Relaxed structures from a DFT study of CH2NC adsorbed on Ru(0001)

They can include metastable forms and reference structures, such as a clean host or a free molecule. Learned potentials proposed many of the starting structures, and made any amorphous part.

A slab (C2H2NRu64), relaxed in rev-vdW-DF2 with the first 32 atoms held:
69
Lattice="10.8425 0 0 -5.4212 9.3898 0 0 0 25" pbc="T T F"
Ru 0 1.565 6
Ru 2.711 1.565 6
Ru 5.421 1.565 6
Ru 8.132 1.565 6
Ru -1.355 3.912 6
Ru 1.355 3.912 6
Ru 4.066 3.912 6
Ru 6.777 3.912 6
Ru -2.711 6.26 6
Ru 0 6.26 6
Ru 2.711 6.26 6
Ru 5.421 6.26 6
Ru -4.066 8.607 6
Ru -1.355 8.607 6
Ru 1.355 8.607 6
Ru 4.066 8.607 6
Ru 1.355 0.783 8.138
Ru 4.066 0.783 8.138
Ru 6.777 0.783 8.138
Ru 9.487 0.783 8.138
Ru 0 3.13 8.138
Ru 2.711 3.13 8.138
Ru 5.421 3.13 8.138
Ru 8.132 3.13 8.138
Ru -1.355 5.477 8.138
Ru 1.355 5.477 8.138
Ru 4.066 5.477 8.138
Ru 6.777 5.477 8.138
Ru -2.711 7.825 8.138
Ru 0 7.825 8.138
Ru 2.711 7.825 8.138
Ru 5.421 7.825 8.138
Ru 1.364 8.61 10.244
Ru 0.017 1.57 10.274
Ru 2.712 1.567 10.274
Ru 5.44 1.554 10.28
Ru 8.127 1.557 10.273
Ru -1.345 3.904 10.269
Ru 1.365 3.91 10.251
Ru 4.071 3.906 10.27
Ru 6.782 3.907 10.268
Ru 0.009 6.248 10.272
Ru 2.703 6.247 10.275
Ru -2.709 6.258 10.269
Ru 5.427 6.258 10.267
Ru -4.051 8.601 10.266
Ru -1.361 8.618 10.262
Ru 4.077 8.627 10.263
Ru 1.361 0.775 12.33
Ru 4.033 0.815 12.332
Ru 9.536 0.817 12.33
Ru 0.007 3.142 12.331
Ru 2.723 3.146 12.331
Ru 5.439 3.11 12.338
Ru 8.126 3.116 12.336
Ru -1.39 5.447 12.323
Ru 4.08 5.481 12.329
Ru 6.773 5.471 12.332
Ru -2.718 7.83 12.327
Ru -0.057 7.79 12.341
Ru 5.433 7.832 12.328
Ru 6.767 0.814 12.448
Ru 1.342 5.496 12.441
Ru 2.824 7.796 12.354
C 1.456 8.564 13.634
N 0.734 7.685 14.318
C 1.185 6.322 14.488
H 0.436 5.743 15.041
H 2.181 6.256 14.951

A slab (C2H2NRu64), relaxed in rev-vdW-DF2 with the first 32 atoms held:
69
Lattice="10.8425 0 0 -5.4212 9.3898 0 0 0 25" pbc="T T F"
Ru 0 1.565 6
Ru 2.711 1.565 6
Ru 5.421 1.565 6
Ru 8.132 1.565 6
Ru -1.355 3.912 6
Ru 1.355 3.912 6
Ru 4.066 3.912 6
Ru 6.777 3.912 6
Ru -2.711 6.26 6
Ru 0 6.26 6
Ru 2.711 6.26 6
Ru 5.421 6.26 6
Ru -4.066 8.607 6
Ru -1.355 8.607 6
Ru 1.355 8.607 6
Ru 4.066 8.607 6
Ru 1.355 0.783 8.138
Ru 4.066 0.783 8.138
Ru 6.777 0.783 8.138
Ru 9.487 0.783 8.138
Ru 0 3.13 8.138
Ru 2.711 3.13 8.138
Ru 5.421 3.13 8.138
Ru 8.132 3.13 8.138
Ru -1.355 5.477 8.138
Ru 1.355 5.477 8.138
Ru 4.066 5.477 8.138
Ru 6.777 5.477 8.138
Ru -2.711 7.825 8.138
Ru 0 7.825 8.138
Ru 2.711 7.825 8.138
Ru 5.421 7.825 8.138
Ru -4.051 8.607 10.244
Ru 0.017 1.558 10.268
Ru 2.712 1.559 10.272
Ru 5.438 1.567 10.27
Ru 8.132 1.565 10.27
Ru -1.348 3.907 10.268
Ru 1.36 3.909 10.266
Ru 4.072 3.911 10.272
Ru 6.784 3.906 10.269
Ru -2.706 6.264 10.27
Ru 0.005 6.256 10.268
Ru 2.717 6.258 10.265
Ru 5.423 6.257 10.277
Ru -1.355 8.607 10.274
Ru 1.366 8.603 10.273
Ru 4.071 8.601 10.278
Ru 4.111 0.807 12.327
Ru 6.786 0.773 12.331
Ru 9.449 0.803 12.323
Ru 0.011 3.109 12.334
Ru 2.708 3.124 12.335
Ru 5.424 3.138 12.33
Ru 8.146 3.137 12.33
Ru 6.779 5.424 12.326
Ru -1.364 5.492 12.332
Ru 1.358 5.475 12.33
Ru 4.056 5.456 12.332
Ru -0.005 7.825 12.333
Ru 2.693 7.821 12.334
Ru 1.358 0.88 12.41
Ru -2.624 7.774 12.405
Ru 5.36 7.786 12.399
C -3.972 8.657 13.595
N 5.929 8.111 14.402
C 5.725 7.986 15.662
H 4.828 7.465 15.999
H -4.401 8.396 16.38

A slab (C2H2NRu64), relaxed in rev-vdW-DF2 with the first 32 atoms held:
69
Lattice="10.8425 0 0 -5.4212 9.3898 0 0 0 25" pbc="T T F"
Ru 0 1.565 6
Ru 2.711 1.565 6
Ru 5.421 1.565 6
Ru 8.132 1.565 6
Ru -1.355 3.912 6
Ru 1.355 3.912 6
Ru 4.066 3.912 6
Ru 6.777 3.912 6
Ru -2.711 6.26 6
Ru 0 6.26 6
Ru 2.711 6.26 6
Ru 5.421 6.26 6
Ru -4.066 8.607 6
Ru -1.355 8.607 6
Ru 1.355 8.607 6
Ru 4.066 8.607 6
Ru 1.355 0.783 8.138
Ru 4.066 0.783 8.138
Ru 6.777 0.783 8.138
Ru 9.487 0.783 8.138
Ru 0 3.13 8.138
Ru 2.711 3.13 8.138
Ru 5.421 3.13 8.138
Ru 8.132 3.13 8.138
Ru -1.355 5.477 8.138
Ru 1.355 5.477 8.138
Ru 4.066 5.477 8.138
Ru 6.777 5.477 8.138
Ru -2.711 7.825 8.138
Ru 0 7.825 8.138
Ru 2.711 7.825 8.138
Ru 5.421 7.825 8.138
Ru 4.067 8.602 10.248
Ru 0.003 1.571 10.261
Ru 2.723 1.56 10.275
Ru 5.418 1.561 10.276
Ru 8.139 1.557 10.279
Ru -1.351 3.908 10.264
Ru 1.359 3.909 10.27
Ru 4.069 3.894 10.271
Ru 6.786 3.904 10.269
Ru 5.42 6.249 10.263
Ru -2.709 6.259 10.266
Ru 0.006 6.26 10.264
Ru 2.719 6.264 10.272
Ru -4.067 8.602 10.278
Ru -1.349 8.603 10.268
Ru 1.369 8.596 10.269
Ru 4.06 0.767 12.329
Ru 6.747 0.803 12.326
Ru 2.716 3.132 12.33
Ru 5.43 3.123 12.33
Ru 8.116 3.148 12.329
Ru 0.015 3.167 12.329
Ru 4.065 5.424 12.325
Ru -1.356 5.482 12.323
Ru 1.36 5.487 12.329
Ru 6.778 5.478 12.332
Ru -2.721 7.814 12.332
Ru 0.02 7.824 12.334
Ru 1.379 0.8 12.354
Ru 9.482 0.859 12.433
Ru 2.645 7.776 12.421
Ru 5.503 7.754 12.379
C 4.101 8.478 13.618
N 9.515 0.16 14.45
H 0.79 0.516 14.385
C -0.224 1.01 14.352
H -0.286 1.92 14.954

A slab (C2H2NRu64), relaxed in rev-vdW-DF2 with the first 32 atoms held:
69
Lattice="10.8425 0 0 -5.4212 9.3898 0 0 0 25" pbc="T T F"
Ru 0 1.565 6
Ru 2.711 1.565 6
Ru 5.421 1.565 6
Ru 8.132 1.565 6
Ru -1.355 3.912 6
Ru 1.355 3.912 6
Ru 4.066 3.912 6
Ru 6.777 3.912 6
Ru -2.711 6.26 6
Ru 0 6.26 6
Ru 2.711 6.26 6
Ru 5.421 6.26 6
Ru -4.066 8.607 6
Ru -1.355 8.607 6
Ru 1.355 8.607 6
Ru 4.066 8.607 6
Ru 1.355 0.783 8.138
Ru 4.066 0.783 8.138
Ru 6.777 0.783 8.138
Ru 9.487 0.783 8.138
Ru 0 3.13 8.138
Ru 2.711 3.13 8.138
Ru 5.421 3.13 8.138
Ru 8.132 3.13 8.138
Ru -1.355 5.477 8.138
Ru 1.355 5.477 8.138
Ru 4.066 5.477 8.138
Ru 6.777 5.477 8.138
Ru -2.711 7.825 8.138
Ru 0 7.825 8.138
Ru 2.711 7.825 8.138
Ru 5.421 7.825 8.138
Ru 0.017 1.561 10.278
Ru 2.717 1.562 10.256
Ru 5.423 1.563 10.276
Ru 8.14 1.562 10.268
Ru -1.358 3.912 10.27
Ru 1.365 3.905 10.268
Ru 4.068 3.906 10.271
Ru 6.792 3.913 10.268
Ru -2.705 6.249 10.269
Ru 0.006 6.253 10.266
Ru 2.716 6.256 10.268
Ru 5.429 6.256 10.267
Ru -4.056 8.612 10.276
Ru -1.353 8.605 10.269
Ru 1.361 8.604 10.267
Ru 4.073 8.605 10.268
Ru 6.761 0.782 12.333
Ru 9.503 0.783 12.332
Ru -0.031 3.148 12.33
Ru 5.459 3.149 12.331
Ru 8.133 3.116 12.332
Ru -1.342 5.483 12.331
Ru 1.362 5.463 12.334
Ru 4.062 5.461 12.333
Ru 6.772 5.48 12.331
Ru -2.709 7.781 12.33
Ru -0.006 7.834 12.332
Ru 2.712 7.823 12.328
Ru 5.431 7.832 12.332
Ru 1.294 0.744 12.414
Ru 4.131 0.748 12.393
Ru 2.712 3.203 12.401
C 2.748 1.587 13.631
N 2.641 1.536 14.967
H 4.444 2.375 15.586
C 3.475 1.922 15.857
H 3.22 1.8 16.912

A slab (C2H2NRu64), relaxed in rev-vdW-DF2 with the first 32 atoms held:
69
Lattice="10.8425 0 0 -5.4212 9.3898 0 0 0 25" pbc="T T F"
Ru 0 1.565 6
Ru 2.711 1.565 6
Ru 5.421 1.565 6
Ru 8.132 1.565 6
Ru -1.355 3.912 6
Ru 1.355 3.912 6
Ru 4.066 3.912 6
Ru 6.777 3.912 6
Ru -2.711 6.26 6
Ru 0 6.26 6
Ru 2.711 6.26 6
Ru 5.421 6.26 6
Ru -4.066 8.607 6
Ru -1.355 8.607 6
Ru 1.355 8.607 6
Ru 4.066 8.607 6
Ru 1.355 0.783 8.138
Ru 4.066 0.783 8.138
Ru 6.777 0.783 8.138
Ru 9.487 0.783 8.138
Ru 0 3.13 8.138
Ru 2.711 3.13 8.138
Ru 5.421 3.13 8.138
Ru 8.132 3.13 8.138
Ru -1.355 5.477 8.138
Ru 1.355 5.477 8.138
Ru 4.066 5.477 8.138
Ru 6.777 5.477 8.138
Ru -2.711 7.825 8.138
Ru 0 7.825 8.138
Ru 2.711 7.825 8.138
Ru 5.421 7.825 8.138
Ru 2.691 1.571 10.244
Ru 8.13 1.566 10.249
Ru -0.012 6.231 10.224
Ru -0.005 1.566 10.276
Ru 5.438 1.563 10.28
Ru -1.352 3.898 10.271
Ru 1.369 3.909 10.271
Ru 4.074 3.906 10.269
Ru 6.786 3.907 10.278
Ru -2.703 6.268 10.268
Ru 2.714 6.255 10.267
Ru 5.43 6.259 10.266
Ru -4.048 8.595 10.271
Ru -1.356 8.598 10.269
Ru 1.365 8.606 10.279
Ru 4.074 8.611 10.269
Ru 1.311 0.797 12.321
Ru 4.013 0.838 12.343
Ru 9.463 0.782 12.328
Ru 0.005 3.143 12.334
Ru 2.707 3.135 12.323
Ru 8.125 3.121 12.334
Ru 5.439 3.186 12.341
Ru -1.345 5.464 12.317
Ru 1.358 5.482 12.327
Ru 4.07 5.477 12.33
Ru 6.779 5.487 12.334
Ru 2.758 7.807 12.333
Ru 5.429 7.823 12.332
Ru -2.71 7.846 12.445
Ru 0.079 7.765 12.358
Ru 6.761 0.753 12.454
C -0.029 9.281 13.713
N 4.261 0.096 14.342
C -2.133 8.432 14.498
H -1.706 7.529 14.961
H -3.012 8.798 15.04
